Relaxed crystal structures

Li7CrN4 (P-43m), relaxed in r2SCAN:
{"group": "P-43m", "cell": {"a": 4.758}, "sites": [["Cr", "1a", 0, 0, 0], ["Li", "1b", 0.5, 0.5, 0.5], ["Li", "3c", 0, 0.5, 0.5], ["Li", "3d", 0.5, 0, 0], ["N", "4e", 0.2215, 0.2215, 0.2215]]}

CrN (Fm-3m), no spin, relaxed in r2SCAN:
{"group": "Fm-3m", "cell": {"a": 4.028}, "sites": [["Cr", "4a", 0, 0, 0], ["N", "4b", 0.5, 0.5, 0.5]]}

GaCr2TiN2 (P63/mmc), relaxed in r2SCAN:
{"group": "P6_3/mmc", "cell": {"a": 2.967, "c": 17.455}, "sites": [["Ti", "2a", 0, 0, 0], ["Ga", "2b", 0, 0, 0.25], ["Cr", "4f", "1/3", "2/3", 0.1286], ["N", "4f", "2/3", "1/3", 0.0726]]}

GaCr2VN2 (P-6m2), relaxed in r2SCAN:
{"group": "P-6m2", "cell": {"a": 2.834, "c": 9.077}, "sites": [["V", "1a", 0, 0, 0], ["Ga", "1b", 0, 0, 0.5], ["Cr", "2h", "1/3", "2/3", 0.2695], ["N", "2i", "2/3", "1/3", 0.1412]]}

GaCr2VN2 (Cmcm), relaxed in r2SCAN:
{"group": "Cmcm", "cell": {"a": 2.93, "b": 4.911, "c": 18.048}, "sites": [["Ga", "4c", 0, 0.0244, 0.25], ["Cr", "8f", 0, 0.3045, 0.6338], ["V", "4a", 0, 0, 0], ["N", "8f", 0, 0.3479, 0.072]]}

ScCr2N2 (R-3m), relaxed in r2SCAN:
{"group": "R-3m", "cell": {"a": 2.994, "c": 21.475}, "sites": [["Sc", "3a", 0, 0, 0], ["Cr", "6c", 0, 0, 0.2202], ["N", "6c", 0, 0, 0.396]]}

ScCr2N2 (R-3m), no spin, relaxed in r2SCAN:
{"group": "R-3m", "cell": {"a": 2.876, "c": 21.077}, "sites": [["Sc", "3a", 0, 0, 0], ["Cr", "6c", 0, 0, 0.2172], ["N", "6c", 0, 0, 0.3995]]}

MnFe2GaN4 (I-42m), relaxed in r2SCAN:
{"group": "I-42m", "cell": {"a": 4.449, "c": 9.027}, "sites": [["Ga", "2a", 0, 0, 0], ["Mn", "2b", 0, 0, 0.5], ["Fe", "4d", 0, 0.5, 0.25], ["N", "8i", 0.2512, 0.2512, 0.1257]]}

Mn2FeGa7N10 (P-4m2), relaxed in r2SCAN:
{"group": "P-4m2", "cell": {"a": 3.175, "c": 22.375}, "sites": [["Fe", "1a", 0, 0, 0], ["Mn", "2f", 0.5, 0.5, 0.0953], ["Ga", "2e", 0, 0, 0.1979], ["Ga", "2f", 0.5, 0.5, 0.2986], ["Ga", "2e", 0, 0, 0.3993], ["Ga", "1c", 0.5, 0.5, 0.5], ["N", "2g", 0, 0.5, 0.0507], ["N", "2g", 0, 0.5, 0.8522], ["N", "2g", 0, 0.5, 0.2484], ["N", "2g", 0, 0.5, 0.651], ["N", "2g", 0, 0.5, 0.4497]]}

Mn2FeGa7N10 (P-4m2), relaxed in PBEsol:
{"group": "P-4m2", "cell": {"a": 3.131, "c": 22.016}, "sites": [["Fe", "1a", 0, 0, 0], ["Mn", "2f", 0.5, 0.5, 0.0858], ["Ga", "2e", 0, 0, 0.1883], ["Ga", "2f", 0.5, 0.5, 0.2923], ["Ga", "2e", 0, 0, 0.3961], ["Ga", "1c", 0.5, 0.5, 0.5], ["N", "2g", 0, 0.5, 0.0442], ["N", "2g", 0, 0.5, 0.8635], ["N", "2g", 0, 0.5, 0.2404], ["N", "2g", 0, 0.5, 0.6558], ["N", "2g", 0, 0.5, 0.4481]]}
